Relaxed surfaces of MgZrN2 (I41/amd)

Miller indices refer to the conventional cell with roughly a = 4.5 Å, c = 9.2 Å. A slab's termination, or an adsorbate's site, needn't be the most stable one. Unless it was free, the lattice is the bulk crystal's, which may come from another functional.

A (001) slab (6 Mg, 12 N and 6 Zr atoms), relaxed in r2SCAN:
24
Lattice="4.4574 0 0 0 4.4574 0 0 0 26.6905" pbc="T T F"
N 0 3.343 7.498
Mg 0 1.114 7.645
Zr 2.229 3.343 7.62
N 2.229 1.114 7.718
N 2.229 3.343 9.732
Mg 0 3.343 9.835
Zr 2.229 1.114 9.877
N 0 1.114 9.991
N 2.229 1.114 12.107
Zr 0 1.114 12.183
Mg 2.229 3.343 12.227
N 0 3.343 12.278
N 0 1.114 14.412
Mg 2.229 1.114 14.464
Zr 0 3.343 14.507
N 2.229 3.343 14.583
N 0 3.343 16.699
Zr 2.229 3.343 16.813
Mg 0 1.114 16.855
N 2.229 1.114 16.959
Mg 0 3.343 19.045
N 2.229 3.343 18.972
Zr 2.229 1.114 19.071
N 0 1.114 19.192

A (105) slab (12 Mg, 24 N and 12 Zr atoms), relaxed in r2SCAN:
48
Lattice="4.4574 0 0 -2.2287 12.0572 0 0 0 24.7876" pbc="T T F"
Mg 1.114 0.233 7.685
N 3.343 0.32 7.652
Zr 3.343 5.176 7.996
N 1.114 5.324 7.99
N -1.114 10.32 8.354
Zr 1.114 10.429 8.432
N 3.343 3.433 8.88
Mg 1.114 3.437 9.017
Mg -1.114 8.484 9.338
N 1.114 8.416 9.378
Zr 3.343 1.353 9.457
N 1.114 1.373 9.62
N -1.114 6.296 9.724
Zr 1.114 6.368 9.891
N 1.114 11.272 10.379
Mg -1.114 11.304 10.452
Mg 3.343 4.249 10.97
N 1.114 4.319 10.999
Zr 1.114 9.208 11.366
N -1.114 9.25 11.432
N 3.343 2.137 11.709
Zr 1.114 2.157 11.818
N 1.114 7.164 12.112
Mg -1.114 7.227 12.333
Mg 3.343 0.108 12.454
N 1.114 0.171 12.676
Zr 1.114 5.178 12.97
N 3.343 5.197 13.079
N 1.114 10.142 13.356
Zr -1.114 10.184 13.422
N 1.114 3.016 13.788
Mg 3.343 3.086 13.818
Mg 1.114 8.088 14.335
N -1.114 8.12 14.408
Zr 1.114 0.967 14.897
N 3.343 1.039 15.064
N 1.114 5.962 15.168
Zr 3.343 5.982 15.33
Mg 1.114 10.908 15.45
N -1.114 10.976 15.41
Mg 1.114 3.898 15.771
N 3.343 3.902 15.908
Zr -1.114 8.963 16.355
N 1.114 9.072 16.433
N 1.114 2.011 16.798
Zr 3.343 2.159 16.792
N -1.114 7.015 17.136
Mg 1.114 7.102 17.102
